Monoclinic Fr2Cs3NaH6 from first principles

Fr2Cs3NaH6 was built from FrK2H3 (P-3m1; itself a constructed crystal) by replacing 25% of the K by Rb in an ordered pattern, then replacing K by Cs, then replacing Rb by Na.

How was it computed?
r2SCAN: meta-GGA DFT (our DFT code), gave the structure
HSE06: hybrid DFT (our DFT code), relaxed for itself
PBEsol: plane-wave DFT (our DFT code), relaxed for itself

Computing times, on virtual CPUs of a shared AMD EPYC server
Method | k-points | One run
r2SCAN (our DFT code) | 6×4×6 | 3.8 min on 1 CPU
PBEsol (our DFT code) | 6×4×6 | 2.1 min on 1 CPU
r2SCAN+SOC (our DFT code) | 6×4×6 | 2.7 min on 4 CPUs
HISS (our DFT code) | 4×2×4 | 2.4 min on 2 CPUs
HSE06 (our DFT code) | 4×2×4 | 2.5 min on 2 CPUs
One run is the wall time to compute the 12-atom cell from scratch, at fixed geometry with those k-points, plus any analysis of its bands, orbitals and charges, which differs between methods. Semilocal runs correct the energies, forces and stresses of HISS (our DFT code) and HSE06 (our DFT code) for a coarse k-mesh, and a single run's time leaves them out.

The HSE06 k-mesh is coarse, which can put its gap about 0.05 eV off.

Where are the atoms?
The crystal is monoclinic (Cm). Its primitive cell in POSCAR format:
Fr2Cs3NaH6
1.0
-4.4178 0 0
0 7.5554 0.0482
2.2089 -3.8457 -10.68
H Na Cs Fr
6 1 3 2
Direct
0.7629 0.8164 0.5258
0.2604 0.2426 0.5208
0.5826 0.9319 0.1651
0.0889 0.4066 0.1778
0.4041 0.0894 0.8082
0.901 0.5125 0.8021
0.8324 0.1659 0.6647
0.3322 0.6656 0.6644
0.1703 0.8444 0.3407
0.6757 0.3397 0.3515
0.992 0.9926 0.9839
0.4975 0.4923 0.9951

What is known of its stability?
At 0 K, r2SCAN finds it unstable, with imaginary vibration at the zone centre (down to 118i cm⁻¹).

What does the calculation predict?
Property | r2SCAN | HSE06 | PBEsol
Band gap (eV) | 2.41 | 2.94 | 1.80
Formation energy (eV/atom) | −0.192 | −0.110 | −0.130
Volume per atom (Å³) | 29.64 | 30.31 | 27.94
Harmonic-mean electron mass (m_e) | 0.455 | 0.459 | 0.416
Harmonic-mean hole mass (m_e) | 1.08 | n/a | n/a
Long-wavelength refractive index | 1.76 | n/a | 1.90

In r2SCAN the gap is nearly direct; the valence edge is mainly H s. SOGGA11 in the program VASP has no result, as its relaxation didn't settle in 14 steps.